Relaxed structures: Immm Nb3B4(101) on Pnma TiSi(001)

4 cells of Nb3B4(101) on 4 of TiSi(001), with [010] along [100]; the film is strained by +0.6% and −1.5% in the plane and +0.3% along its normal. The learned potential PET-MAD placed the film on the substrate, for up to three pairs of terminations. DFT then relaxed up to 6 Å on each side of the interface, with the rest of the substrate held and the rest of the film rigid, and the same atoms of each slab alone.

The interface (64 B, 48 Nb, 40 Si and 40 Ti atoms), relaxed in r2SCAN+rVV10:
192
Lattice="0 6.4998 0 -14.5077 0 0 0 0 38.4" pbc="T T F"
Si -11.789 0.216 7.23
Si -8.162 0.216 7.23
Si -4.535 0.216 7.23
Si -0.908 0.216 7.23
Ti -13.604 1.908 7.328
Ti -9.977 1.908 7.328
Ti -6.35 1.908 7.328
Ti -2.723 1.908 7.328
Si -11.79 3.554 8.154
Si -8.163 3.554 8.154
Si -4.536 3.554 8.154
Si -0.909 3.554 8.154
Ti -13.603 5.382 8.39
Ti -9.976 5.382 8.39
Ti -6.349 5.382 8.39
Ti -2.722 5.382 8.39
Ti -11.789 1.163 9.678
Ti -8.162 1.163 9.678
Ti -4.535 1.163 9.678
Ti -0.908 1.163 9.678
Si -13.602 2.981 9.712
Si -9.975 2.981 9.712
Si -6.348 2.981 9.712
Si -2.721 2.981 9.712
Ti -11.788 4.403 10.837
Ti -8.161 4.403 10.837
Ti -4.534 4.403 10.837
Ti -0.907 4.403 10.837
Si -13.602 6.213 10.789
Si -9.975 6.213 10.789
Si -6.348 6.213 10.789
Si -2.721 6.213 10.789
Ti -13.601 2.107 12.125
Ti -9.974 2.107 12.125
Ti -6.347 2.107 12.125
Ti -2.72 2.107 12.125
Si -11.787 0.286 12.208
Si -8.161 0.286 12.208
Si -4.534 0.286 12.208
Si -0.907 0.286 12.208
Si -11.787 3.536 13.258
Si -8.161 3.536 13.258
Si -4.534 3.536 13.258
Si -0.907 3.536 13.258
Ti -13.601 5.334 13.323
Ti -6.352 5.354 13.323
Ti -9.971 5.362 13.354
Ti -2.716 5.374 13.352
Ti -11.787 1.135 14.635
Ti -0.939 1.128 14.627
Ti -8.191 1.173 14.572
Ti -4.494 1.187 14.667
Si -13.614 2.932 14.691
Si -9.964 2.983 14.72
Si -2.72 2.99 14.677
Si -6.362 2.957 14.776
Ti -4.564 4.493 15.674
Si -13.613 6.174 15.717
Si -6.348 6.316 15.679
Ti -11.792 4.381 15.779
Ti -0.918 4.366 15.799
Si -9.973 6.234 15.78
Ti -8.157 4.44 15.906
Si -2.76 6.254 15.86
Ti -13.666 1.939 17.05
Si -8.157 0.458 17.123
Ti -9.871 2.159 17.129
Ti -2.699 2.207 17.057
Si -11.777 0.2 17.214
Si -0.929 0.212 17.218
Ti -6.353 2.251 17.466
Si -4.408 0.562 17.784
Si -11.838 3.217 17.991
Si -4.492 3.943 18.018
Ti -6.438 5.554 18.013
Ti -13.745 4.933 18.067
Ti -2.195 4.943 18.55
Ti -9.718 5.644 18.598
Si -0.825 2.834 18.744
Si -8.065 3.752 18.68
B -13.342 2.696 19.408
B -5.988 0.818 19.466
B -6.015 3.978 19.516
Nb -11.709 0.986 19.694
Nb -4.299 2.38 19.925
B -13.234 5.818 19.856
Nb -4.367 5.694 19.997
Nb -11.628 4.24 20.127
B -9.17 4.106 20.449
B -9.208 0.818 20.457
B -1.904 2.516 20.52
B -1.93 5.788 20.604
Nb -0.088 0.898 20.818
Nb -7.313 2.419 20.834
Nb -7.345 5.706 20.768
Nb -0.091 4.219 20.888
B -5.494 0.83 21.226
B -12.763 2.543 21.2
B -5.482 4.038 21.229
B -12.691 5.84 21.404
Nb -10.232 2.466 21.818
Nb -2.964 4.124 21.843
Nb -10.204 5.759 21.838
Nb -2.966 0.891 21.867
B -8.551 0.856 22.152
B -1.285 2.511 22.204
B -8.553 4.096 22.153
B -1.302 5.779 22.231
B -6.799 4.086 22.536
B -6.793 0.842 22.553
B -14.043 2.519 22.556
B -14.044 5.788 22.638
Nb -12.363 0.921 22.973
Nb -5.124 2.472 22.954
Nb -12.377 4.133 23.002
Nb -5.126 5.719 22.957
B -9.833 0.873 23.539
B -2.572 2.505 23.549
B -9.823 4.116 23.523
B -2.584 5.752 23.563
Nb -0.758 0.888 23.945
Nb -8.017 2.484 23.935
Nb -8.01 5.741 23.925
Nb -0.761 4.131 23.953
B -6.198 0.858 24.326
B -13.456 2.505 24.34
B -6.202 4.109 24.322
B -13.441 5.767 24.353
Nb -3.671 0.872 24.911
Nb -10.916 2.503 24.906
Nb -3.676 4.119 24.908
Nb -10.919 5.75 24.906
B -9.245 0.877 25.275
B -1.991 2.502 25.275
B -9.245 4.127 25.275
B -1.991 5.752 25.275
B -7.472 0.876 25.671
B -0.219 2.501 25.671
B -7.472 4.126 25.671
B -0.219 5.751 25.671
Nb -13.06 0.866 26.044
Nb -5.806 2.49 26.044
Nb -13.06 4.115 26.044
Nb -5.806 5.74 26.044
B -10.526 0.877 26.596
B -3.272 2.502 26.596
B -10.526 4.127 26.596
B -3.272 5.752 26.596
Nb -1.448 0.875 27.003
Nb -8.702 2.5 27.003
Nb -1.448 4.125 27.003
Nb -8.702 5.75 27.003
B -6.884 0.871 27.4
B -14.138 2.496 27.4
B -6.884 4.121 27.4
B -14.138 5.746 27.4
Nb -4.362 0.872 27.981
Nb -11.616 2.497 27.981
Nb -4.362 4.122 27.981
Nb -11.616 5.747 27.981
B -9.937 0.874 28.348
B -2.683 2.499 28.348
B -9.937 4.124 28.348
B -2.683 5.749 28.348
B -8.18 0.872 28.727
B -0.926 2.497 28.727
B -8.18 4.122 28.727
B -0.926 5.747 28.727
Nb -13.761 0.872 29.158
Nb -6.507 2.497 29.158
Nb -13.761 4.122 29.158
Nb -6.507 5.747 29.158
B -11.256 0.873 29.617
B -4.002 2.498 29.617
B -11.256 4.123 29.617
B -4.002 5.748 29.617
Nb -2.136 0.873 30.12
Nb -9.39 2.498 30.12
Nb -2.136 4.123 30.12
Nb -9.39 5.748 30.12
B -7.581 0.871 30.365
B -0.328 2.496 30.365
B -7.581 4.121 30.365
B -0.328 5.746 30.365
Nb -4.96 0.871 31.027
Nb -12.214 2.496 31.027
Nb -4.96 4.121 31.027
Nb -12.214 5.746 31.027
B -10.733 0.873 31.256
B -3.479 2.498 31.256
B -10.733 4.122 31.256
B -3.479 5.747 31.256

The strained slab of Immm Nb3B4(101) alone (64 B and 48 Nb atoms), relaxed in r2SCAN+rVV10:
112
Lattice="0 6.4998 0 -14.5077 0 0 0 0 25.6" pbc="T T F"
B -5.992 0.878 6.992
B -13.245 2.503 6.991
B -5.992 4.128 6.992
B -13.245 5.753 6.991
Nb -11.759 0.878 7.256
Nb -4.506 2.503 7.256
Nb -11.759 4.128 7.256
Nb -4.506 5.753 7.256
B -9.184 0.878 7.903
B -1.93 2.503 7.903
B -9.184 4.128 7.903
B -1.93 5.753 7.903
Nb -0.096 0.879 8.158
Nb -7.35 2.503 8.158
Nb -0.096 4.128 8.158
Nb -7.35 5.753 8.158
B -5.477 0.878 8.636
B -12.73 2.503 8.636
B -5.477 4.128 8.636
B -12.73 5.753 8.636
Nb -2.978 0.878 9.109
Nb -10.232 2.503 9.11
Nb -2.978 4.128 9.109
Nb -10.232 5.753 9.11
B -8.57 0.879 9.532
B -1.316 2.504 9.532
B -8.57 4.129 9.532
B -1.316 5.754 9.532
B -6.809 0.878 9.908
B -14.063 2.503 9.908
B -6.809 4.128 9.908
B -14.063 5.753 9.908
Nb -12.374 0.878 10.286
Nb -5.12 2.503 10.286
Nb -12.374 4.128 10.286
Nb -5.12 5.753 10.286
B -9.851 0.879 10.874
B -2.597 2.504 10.874
B -9.851 4.129 10.874
B -2.597 5.754 10.874
Nb -0.776 0.879 11.257
Nb -8.03 2.504 11.257
Nb -0.776 4.129 11.257
Nb -8.03 5.754 11.257
B -6.21 0.876 11.662
B -13.464 2.501 11.662
B -6.21 4.126 11.662
B -13.464 5.751 11.662
Nb -3.677 0.88 12.236
Nb -10.931 2.505 12.236
Nb -3.677 4.13 12.236
Nb -10.931 5.755 12.236
B -9.257 0.882 12.599
B -2.003 2.507 12.599
B -9.257 4.132 12.599
B -2.003 5.757 12.599
B -7.485 0.881 12.995
B -0.231 2.506 12.995
B -7.485 4.131 12.995
B -0.231 5.756 12.995
Nb -13.073 0.871 13.368
Nb -5.819 2.496 13.368
Nb -13.073 4.121 13.368
Nb -5.819 5.746 13.368
B -10.538 0.882 13.92
B -3.285 2.507 13.92
B -10.538 4.132 13.92
B -3.285 5.757 13.92
Nb -1.46 0.881 14.328
Nb -8.714 2.506 14.328
Nb -1.46 4.13 14.328
Nb -8.714 5.755 14.328
B -6.897 0.876 14.725
B -14.151 2.501 14.725
B -6.897 4.126 14.725
B -14.151 5.751 14.725
Nb -4.375 0.877 15.305
Nb -11.628 2.502 15.305
Nb -4.375 4.127 15.305
Nb -11.628 5.752 15.305
B -9.949 0.879 15.672
B -2.695 2.504 15.672
B -9.949 4.129 15.672
B -2.695 5.754 15.672
B -8.192 0.877 16.051
B -0.938 2.502 16.051
B -8.192 4.127 16.051
B -0.938 5.752 16.051
Nb -13.773 0.878 16.482
Nb -6.519 2.502 16.482
Nb -13.773 4.128 16.482
Nb -6.519 5.752 16.482
B -11.268 0.878 16.942
B -4.014 2.503 16.942
B -11.268 4.128 16.942
B -4.014 5.753 16.942
Nb -2.149 0.878 17.445
Nb -9.402 2.503 17.445
Nb -2.149 4.128 17.445
Nb -9.402 5.753 17.445
B -7.594 0.877 17.69
B -0.34 2.502 17.69
B -7.594 4.127 17.69
B -0.34 5.752 17.69
Nb -4.973 0.877 18.351
Nb -12.227 2.502 18.351
Nb -4.973 4.127 18.351
Nb -12.227 5.751 18.351
B -10.745 0.878 18.58
B -3.491 2.503 18.58
B -10.745 4.128 18.58
B -3.491 5.753 18.58

The interface (64 B, 48 Nb, 40 Si and 40 Ti atoms), relaxed in r2SCAN+rVV10:
192
Lattice="0 6.4998 0 -14.5077 0 0 0 0 38.4" pbc="T T F"
Si -11.789 0.216 7.227
Si -8.162 0.216 7.227
Si -4.535 0.216 7.227
Si -0.908 0.216 7.227
Ti -13.604 1.908 7.326
Ti -9.977 1.908 7.326
Ti -6.35 1.908 7.326
Ti -2.723 1.908 7.326
Si -11.79 3.554 8.152
Si -8.163 3.554 8.152
Si -4.536 3.554 8.152
Si -0.909 3.554 8.152
Ti -13.603 5.382 8.387
Ti -9.976 5.382 8.387
Ti -6.349 5.382 8.387
Ti -2.722 5.382 8.387
Ti -11.789 1.163 9.675
Ti -8.162 1.163 9.675
Ti -4.535 1.163 9.675
Ti -0.908 1.163 9.675
Si -13.602 2.981 9.71
Si -9.975 2.981 9.71
Si -6.348 2.981 9.71
Si -2.721 2.981 9.71
Ti -11.788 4.403 10.835
Ti -8.161 4.403 10.835
Ti -4.534 4.403 10.835
Ti -0.907 4.403 10.835
Si -13.602 6.213 10.786
Si -9.975 6.213 10.786
Si -6.348 6.213 10.786
Si -2.721 6.213 10.786
Ti -13.601 2.107 12.123
Ti -9.974 2.107 12.123
Ti -6.347 2.107 12.123
Ti -2.72 2.107 12.123
Si -11.787 0.286 12.206
Si -8.161 0.286 12.206
Si -4.534 0.286 12.206
Si -0.907 0.286 12.206
Si -11.787 3.536 13.255
Si -8.161 3.536 13.255
Si -4.534 3.536 13.255
Si -0.907 3.536 13.255
Ti -13.6 5.322 13.296
Ti -9.971 5.341 13.308
Ti -6.345 5.37 13.36
Ti -2.724 5.362 13.362
Ti -8.156 1.184 14.531
Ti -11.802 1.14 14.62
Ti -0.948 1.112 14.622
Ti -4.489 1.155 14.661
Si -13.624 2.912 14.697
Si -9.968 2.964 14.723
Si -2.72 2.986 14.708
Si -6.348 3.001 14.761
Si -13.627 6.171 15.646
Si -9.973 6.264 15.662
Si -6.317 6.302 15.75
Ti -11.827 4.357 15.751
Ti -0.882 4.305 15.881
Ti -4.534 4.428 15.886
Ti -8.201 4.477 15.902
Si -2.715 6.17 15.85
Si -8.183 0.57 16.954
Si -11.755 0.174 17.136
Ti -13.551 1.936 17.112
Ti -2.481 2.052 17.054
Si -0.859 0.195 17.198
Ti -10.189 2.175 17.217
Ti -6.38 2.292 17.261
Si -4.547 0.268 17.38
Ti -13.631 5.162 18.001
Si -4.173 3.343 18.113
Si -10.852 4.556 18.1
Ti -6.738 5.439 18.204
Si -8.465 3.626 18.469
Si -0.475 3.183 18.706
Ti -2.244 5.096 18.713
Ti -9.346 6.468 18.97
Nb -12.064 0.037 19.68
Nb -4.91 1.519 19.71
Nb -12.282 3.21 19.653
Nb -4.875 4.916 19.831
B -10.486 1.666 20.109
B -3.307 3.187 20.095
B -10.532 4.84 20.178
B -3.254 6.489 20.221
B -8.851 1.597 20.544
B -1.62 3.209 20.46
B -8.816 4.828 20.463
B -1.603 6.449 20.535
Nb -7.11 3.232 20.744
Nb -7.139 0.041 20.838
Nb -14.384 1.571 20.759
Nb -14.429 4.857 20.767
B -11.833 1.629 21.373
B -4.605 3.208 21.409
B -11.863 4.85 21.374
B -4.567 6.486 21.462
Nb -2.768 1.608 21.818
Nb -10.036 3.233 21.834
Nb -2.782 4.828 21.838
Nb -10.032 6.476 21.873
B -8.21 1.634 22.213
B -0.937 3.211 22.172
B -8.173 4.849 22.17
B -0.944 6.474 22.204
Nb -12.96 3.223 22.735
Nb -12.953 6.488 22.737
Nb -5.689 1.595 22.768
Nb -5.695 4.837 22.774
B -11.272 1.607 23.145
B -11.279 4.852 23.144
B -4.013 3.218 23.155
B -4.007 6.473 23.177
B -2.23 3.221 23.547
B -9.489 4.852 23.545
B -9.493 1.604 23.561
B -2.236 6.471 23.556
Nb -0.559 1.599 23.904
Nb -7.819 3.23 23.907
Nb -0.56 4.849 23.902
Nb -7.821 6.476 23.917
B -12.548 1.606 24.46
B -5.289 3.225 24.473
B -12.548 4.855 24.455
B -5.288 6.478 24.475
Nb -3.47 1.602 24.881
Nb -10.732 3.226 24.88
Nb -3.474 4.843 24.889
Nb -10.735 6.478 24.885
B -8.907 1.59 25.285
B -1.653 3.215 25.285
B -8.907 4.84 25.285
B -1.653 6.465 25.285
Nb -6.371 1.609 25.843
Nb -13.625 3.234 25.843
Nb -6.371 4.859 25.843
Nb -13.625 6.484 25.843
B -11.957 1.604 26.205
B -4.703 3.229 26.205
B -11.957 4.854 26.205
B -4.703 6.479 26.205
B -10.183 1.601 26.611
B -2.93 3.226 26.611
B -10.183 4.851 26.611
B -2.93 6.476 26.611
Nb -1.273 1.6 26.991
Nb -8.527 3.225 26.991
Nb -1.273 4.85 26.991
Nb -8.527 6.474 26.991
B -13.252 1.604 27.51
B -5.998 3.229 27.51
B -13.252 4.854 27.51
B -5.998 6.479 27.51
Nb -4.15 1.602 27.939
Nb -11.404 3.227 27.939
Nb -4.15 4.852 27.939
Nb -11.404 6.477 27.939
B -9.584 1.601 28.384
B -2.33 3.226 28.384
B -9.584 4.851 28.384
B -2.33 6.476 28.384
Nb -7.104 1.601 28.928
Nb -14.358 3.225 28.928
Nb -7.104 4.85 28.928
Nb -14.358 6.475 28.928
B -12.667 1.601 29.222
B -5.413 3.226 29.222
B -12.667 4.851 29.222
B -5.413 6.476 29.222
B -10.918 1.601 29.612
B -3.664 3.225 29.612
B -10.918 4.85 29.612
B -3.664 6.475 29.612
Nb -1.978 1.6 30.196
Nb -9.232 3.225 30.196
Nb -1.978 4.85 30.196
Nb -9.232 6.475 30.196
B -13.87 1.601 30.494
B -6.616 3.225 30.494
B -13.87 4.851 30.494
B -6.616 6.475 30.494
Nb -4.897 1.599 30.929
Nb -12.15 3.224 30.929
Nb -4.897 4.849 30.929
Nb -12.15 6.474 30.929
B -10.479 1.6 31.261
B -3.225 3.225 31.261
B -10.479 4.85 31.261
B -3.225 6.475 31.261

The strained slab of Immm Nb3B4(101) alone (64 B and 48 Nb atoms), relaxed in r2SCAN+rVV10:
112
Lattice="0 6.4998 0 -14.5077 0 0 0 0 25.6" pbc="T T F"
Nb -4.885 1.573 7.058
Nb -12.139 3.198 7.058
Nb -4.885 4.823 7.058
Nb -12.139 6.447 7.058
B -10.566 1.573 7.46
B -3.312 3.197 7.46
B -10.566 4.822 7.46
B -3.312 6.447 7.46
B -8.861 1.573 7.841
B -1.607 3.197 7.841
B -8.861 4.822 7.841
B -1.607 6.447 7.841
Nb -14.411 1.572 8.106
Nb -7.157 3.197 8.106
Nb -14.411 4.822 8.106
Nb -7.157 6.447 8.106
B -11.878 1.573 8.695
B -4.624 3.198 8.695
B -11.878 4.823 8.695
B -4.624 6.448 8.695
Nb -2.783 1.573 9.112
Nb -10.037 3.197 9.112
Nb -2.783 4.822 9.112
Nb -10.037 6.447 9.112
B -8.218 1.572 9.507
B -0.964 3.197 9.507
B -8.218 4.822 9.507
B -0.964 6.447 9.507
Nb -5.713 1.573 10.044
Nb -12.967 3.198 10.044
Nb -5.713 4.823 10.044
Nb -12.967 6.448 10.044
B -11.282 1.573 10.447
B -4.028 3.198 10.447
B -11.282 4.823 10.447
B -4.028 6.448 10.447
B -9.507 1.572 10.85
B -2.254 3.197 10.85
B -9.507 4.822 10.85
B -2.254 6.447 10.85
Nb -0.577 1.571 11.205
Nb -7.83 3.196 11.205
Nb -0.577 4.821 11.205
Nb -7.83 6.446 11.205
B -12.561 1.575 11.765
B -5.307 3.2 11.765
B -12.561 4.825 11.765
B -5.307 6.45 11.765
Nb -3.494 1.572 12.187
Nb -10.748 3.197 12.187
Nb -3.494 4.822 12.187
Nb -10.748 6.447 12.187
B -8.925 1.562 12.584
B -1.672 3.187 12.584
B -8.925 4.812 12.584
B -1.672 6.437 12.584
Nb -6.39 1.581 13.141
Nb -13.644 3.206 13.141
Nb -6.39 4.831 13.141
Nb -13.644 6.456 13.141
B -11.976 1.577 13.503
B -4.722 3.202 13.503
B -11.976 4.827 13.503
B -4.722 6.452 13.503
B -10.202 1.573 13.909
B -2.948 3.198 13.909
B -10.202 4.823 13.909
B -2.948 6.448 13.909
Nb -1.291 1.572 14.289
Nb -8.545 3.197 14.289
Nb -1.291 4.822 14.289
Nb -8.545 6.447 14.289
B -13.271 1.576 14.809
B -6.017 3.201 14.809
B -13.271 4.826 14.809
B -6.017 6.451 14.809
Nb -4.168 1.575 15.237
Nb -11.422 3.199 15.237
Nb -4.168 4.824 15.237
Nb -11.422 6.449 15.237
B -9.602 1.573 15.682
B -2.348 3.198 15.682
B -9.602 4.823 15.682
B -2.348 6.448 15.682
Nb -7.123 1.573 16.226
Nb -14.377 3.198 16.226
Nb -7.123 4.823 16.226
Nb -14.377 6.448 16.226
B -12.686 1.573 16.521
B -5.432 3.198 16.521
B -12.686 4.823 16.521
B -5.432 6.448 16.521
B -10.936 1.573 16.911
B -3.682 3.198 16.911
B -10.936 4.823 16.911
B -3.682 6.448 16.911
Nb -1.996 1.573 17.494
Nb -9.25 3.197 17.494
Nb -1.996 4.822 17.494
Nb -9.25 6.447 17.494
B -13.888 1.573 17.793
B -6.635 3.198 17.793
B -13.888 4.823 17.793
B -6.635 6.448 17.793
Nb -4.915 1.571 18.228
Nb -12.169 3.196 18.228
Nb -4.915 4.821 18.228
Nb -12.169 6.446 18.228
B -10.497 1.572 18.559
B -3.244 3.197 18.559
B -10.497 4.822 18.559
B -3.244 6.447 18.559

The interface (64 B, 48 Nb, 40 Si and 40 Ti atoms), relaxed in r2SCAN+rVV10:
192
Lattice="0 6.4998 0 -14.5077 0 0 0 0 38.4" pbc="T T F"
Si -11.789 0.216 7.247
Si -8.162 0.216 7.247
Si -4.535 0.216 7.247
Si -0.908 0.216 7.247
Ti -13.604 1.908 7.345
Ti -9.977 1.908 7.345
Ti -6.35 1.908 7.345
Ti -2.723 1.908 7.345
Si -11.79 3.554 8.172
Si -8.163 3.554 8.172
Si -4.536 3.554 8.172
Si -0.909 3.554 8.172
Ti -13.603 5.382 8.407
Ti -9.976 5.382 8.407
Ti -6.349 5.382 8.407
Ti -2.722 5.382 8.407
Ti -11.789 1.163 9.695
Ti -8.162 1.163 9.695
Ti -4.535 1.163 9.695
Ti -0.908 1.163 9.695
Si -13.602 2.981 9.73
Si -9.975 2.981 9.73
Si -6.348 2.981 9.73
Si -2.721 2.981 9.73
Si -13.602 6.213 10.806
Si -9.975 6.213 10.806
Si -6.348 6.213 10.806
Si -2.721 6.213 10.806
Ti -11.788 4.403 10.854
Ti -8.161 4.403 10.854
Ti -4.534 4.403 10.854
Ti -0.907 4.403 10.854
Ti -13.601 2.107 12.142
Ti -9.974 2.107 12.142
Ti -6.347 2.107 12.142
Ti -2.72 2.107 12.142
Si -11.787 0.286 12.225
Si -8.161 0.286 12.225
Si -4.534 0.286 12.225
Si -0.907 0.286 12.225
Si -11.787 3.536 13.275
Si -8.161 3.536 13.275
Si -4.534 3.536 13.275
Si -0.907 3.536 13.275
Ti -6.347 5.358 13.348
Ti -13.605 5.356 13.352
Ti -9.975 5.373 13.369
Ti -2.713 5.358 13.354
Ti -11.747 1.162 14.643
Ti -8.223 1.167 14.633
Ti -4.542 1.168 14.641
Ti -0.907 1.172 14.621
Si -9.982 2.996 14.697
Si -6.365 2.959 14.746
Si -13.602 2.959 14.776
Si -2.707 2.97 14.784
Ti -4.535 4.566 15.583
Si -13.569 6.31 15.736
Si -6.419 6.289 15.736
Ti -11.8 4.433 15.796
Si -2.697 6.288 15.769
Ti -8.191 4.364 15.869
Ti -0.889 4.443 15.88
Si -9.968 6.226 15.851
Ti -10.128 2.128 17.029
Si -0.911 0.361 17.191
Ti -6.115 2.059 17.206
Si -4.54 0.152 17.275
Ti -13.607 2.1 17.343
Si -11.741 0.223 17.393
Si -8.218 0.449 17.375
Ti -2.734 2.039 17.499
Si -4.418 3.773 17.747
Ti -6.599 5.075 17.976
Ti -13.718 5.263 18.022
Si -11.753 3.653 18.171
Ti -2.583 5.36 18.347
Si -8.16 2.979 18.361
Si -0.922 3.506 18.577
Ti -9.6 5.162 18.741
B -13.581 3.505 19.493
B -6.598 2.049 19.554
B -13.739 0.302 19.654
Nb -4.796 0.396 19.935
B -6.428 5.267 19.938
Nb -11.949 1.842 20.026
Nb -4.777 3.603 20.107
Nb -11.994 5.221 20.172
B -2.996 1.957 20.411
B -10.2 0.28 20.476
B -10.209 3.579 20.484
B -3.038 5.216 20.502
Nb -7.735 0.337 20.817
Nb -0.467 1.928 20.761
Nb -0.465 5.159 20.781
Nb -7.733 3.628 20.868
B -13.279 0.332 21.335
B -6.054 1.966 21.269
B -13.259 3.515 21.265
B -5.985 5.238 21.483
B -4.258 1.943 21.701
B -11.499 3.544 21.736
B -11.475 0.325 21.774
B -4.234 5.23 21.779
Nb -2.557 0.338 22.046
Nb -9.805 1.948 22.086
Nb -2.56 3.562 22.085
Nb -9.815 5.192 22.093
B -0.066 3.547 22.547
B -0.077 0.325 22.581
B -7.321 1.96 22.592
B -7.317 5.238 22.655
Nb -12.751 1.938 23.028
Nb -5.493 0.362 23.063
Nb -5.493 3.565 23.066
Nb -12.761 5.19 23.053
B -10.916 0.319 23.479
B -3.664 1.95 23.451
B -10.928 3.566 23.466
B -3.652 5.205 23.474
Nb -8.375 0.338 24.009
Nb -1.122 1.948 23.987
Nb -8.375 3.583 24.013
Nb -1.119 5.199 23.983
B -13.973 0.325 24.373
B -6.716 1.96 24.379
B -13.972 3.569 24.363
B -6.714 5.21 24.395
B -12.201 0.321 24.778
B -4.936 1.954 24.786
B -12.199 3.574 24.779
B -4.941 5.205 24.781
Nb -3.273 0.318 25.156
Nb -10.527 1.943 25.156
Nb -3.273 3.568 25.156
Nb -10.527 5.193 25.156
B -0.737 0.341 25.713
B -7.991 1.966 25.713
B -0.737 3.591 25.713
B -7.991 5.216 25.713
Nb -6.166 0.331 26.111
Nb -13.42 1.956 26.111
Nb -6.166 3.581 26.111
Nb -13.42 5.206 26.111
B -11.597 0.326 26.525
B -4.344 1.951 26.525
B -11.597 3.576 26.525
B -4.344 5.201 26.525
Nb -9.076 0.33 27.079
Nb -1.822 1.955 27.079
Nb -9.076 3.58 27.079
Nb -1.822 5.205 27.079
B -0.153 0.33 27.437
B -7.407 1.955 27.437
B -0.153 3.58 27.437
B -7.407 5.205 27.437
B -12.883 0.329 27.835
B -5.629 1.954 27.835
B -12.883 3.579 27.835
B -5.629 5.204 27.835
Nb -3.95 0.329 28.262
Nb -11.204 1.954 28.262
Nb -3.95 3.579 28.262
Nb -11.204 5.204 28.262
B -1.461 0.33 28.773
B -8.715 1.955 28.773
B -1.461 3.58 28.773
B -8.715 5.205 28.773
Nb -6.885 0.329 29.174
Nb -14.139 1.954 29.174
Nb -6.885 3.579 29.174
Nb -14.139 5.204 29.174
B -12.298 0.329 29.58
B -5.044 1.954 29.58
B -12.298 3.579 29.58
B -5.044 5.204 29.58
Nb -9.751 0.328 30.192
Nb -2.498 1.953 30.192
Nb -9.751 3.578 30.192
Nb -2.498 5.203 30.192
B -0.811 0.328 30.437
B -8.065 1.953 30.437
B -0.811 3.578 30.437
B -8.065 5.203 30.437
B -13.608 0.328 30.815
B -6.354 1.953 30.815
B -13.608 3.578 30.815
B -6.354 5.203 30.815
Nb -4.817 0.327 31.251
Nb -12.071 1.952 31.251
Nb -4.817 3.577 31.251
Nb -12.071 5.202 31.251

The strained slab of Immm Nb3B4(101) alone (64 B and 48 Nb atoms), relaxed in r2SCAN+rVV10:
112
Lattice="0 6.4998 0 -14.5077 0 0 0 0 25.6" pbc="T T F"
B -13.725 0.353 7.037
B -6.472 1.977 7.038
B -13.725 3.603 7.038
B -6.472 5.227 7.038
Nb -4.786 0.353 7.382
Nb -12.04 1.977 7.382
Nb -4.786 3.603 7.382
Nb -12.04 5.227 7.382
B -10.305 0.352 7.785
B -3.051 1.977 7.785
B -10.305 3.602 7.785
B -3.051 5.227 7.785
Nb -7.72 0.353 8.088
Nb -0.466 1.977 8.088
Nb -7.72 3.603 8.088
Nb -0.466 5.228 8.088
B -13.279 0.353 8.683
B -6.025 1.978 8.683
B -13.279 3.603 8.682
B -6.025 5.228 8.682
B -11.522 0.352 9.064
B -4.268 1.977 9.064
B -11.522 3.602 9.064
B -4.268 5.227 9.064
Nb -2.571 0.352 9.375
Nb -9.825 1.977 9.375
Nb -2.571 3.602 9.375
Nb -9.825 5.227 9.375
B -0.092 0.354 9.904
B -7.346 1.979 9.904
B -0.092 3.603 9.904
B -7.346 5.229 9.904
Nb -5.513 0.352 10.361
Nb -12.767 1.977 10.361
Nb -5.513 3.602 10.361
Nb -12.767 5.227 10.361
B -10.932 0.35 10.776
B -3.678 1.975 10.776
B -10.932 3.6 10.776
B -3.678 5.225 10.776
Nb -8.398 0.355 11.303
Nb -1.144 1.981 11.303
Nb -8.398 3.606 11.303
Nb -1.144 5.23 11.303
B -13.991 0.354 11.69
B -6.737 1.98 11.69
B -13.991 3.604 11.69
B -6.737 5.229 11.69
B -12.22 0.351 12.098
B -4.966 1.976 12.098
B -12.22 3.601 12.098
B -4.966 5.226 12.098
Nb -3.297 0.344 12.464
Nb -10.551 1.969 12.464
Nb -3.297 3.594 12.464
Nb -10.551 5.219 12.464
B -0.761 0.367 13.022
B -8.015 1.992 13.022
B -0.761 3.617 13.022
B -8.015 5.242 13.022
Nb -6.19 0.357 13.42
Nb -13.444 1.982 13.42
Nb -6.19 3.607 13.42
Nb -13.444 5.232 13.42
B -11.621 0.352 13.833
B -4.367 1.977 13.833
B -11.621 3.602 13.833
B -4.367 5.227 13.833
Nb -9.1 0.356 14.387
Nb -1.846 1.982 14.387
Nb -9.1 3.606 14.387
Nb -1.846 5.231 14.387
B -0.177 0.356 14.745
B -7.431 1.981 14.745
B -0.177 3.606 14.745
B -7.431 5.231 14.745
B -12.906 0.355 15.144
B -5.653 1.98 15.144
B -12.906 3.605 15.144
B -5.653 5.23 15.144
Nb -3.974 0.355 15.57
Nb -11.227 1.98 15.57
Nb -3.974 3.605 15.57
Nb -11.227 5.23 15.57
B -1.485 0.356 16.082
B -8.738 1.981 16.082
B -1.485 3.606 16.082
B -8.738 5.231 16.082
Nb -6.909 0.355 16.482
Nb -14.163 1.98 16.482
Nb -6.909 3.605 16.482
Nb -14.163 5.23 16.482
B -12.322 0.355 16.889
B -5.068 1.98 16.889
B -12.322 3.605 16.889
B -5.068 5.23 16.889
Nb -9.775 0.354 17.5
Nb -2.522 1.979 17.5
Nb -9.775 3.604 17.5
Nb -2.522 5.229 17.5
B -0.835 0.354 17.746
B -8.088 1.979 17.746
B -0.835 3.604 17.746
B -8.088 5.229 17.746
B -13.632 0.354 18.123
B -6.378 1.979 18.123
B -13.632 3.604 18.123
B -6.378 5.229 18.123
Nb -4.841 0.353 18.559
Nb -12.095 1.978 18.559
Nb -4.841 3.603 18.559
Nb -12.095 5.228 18.559
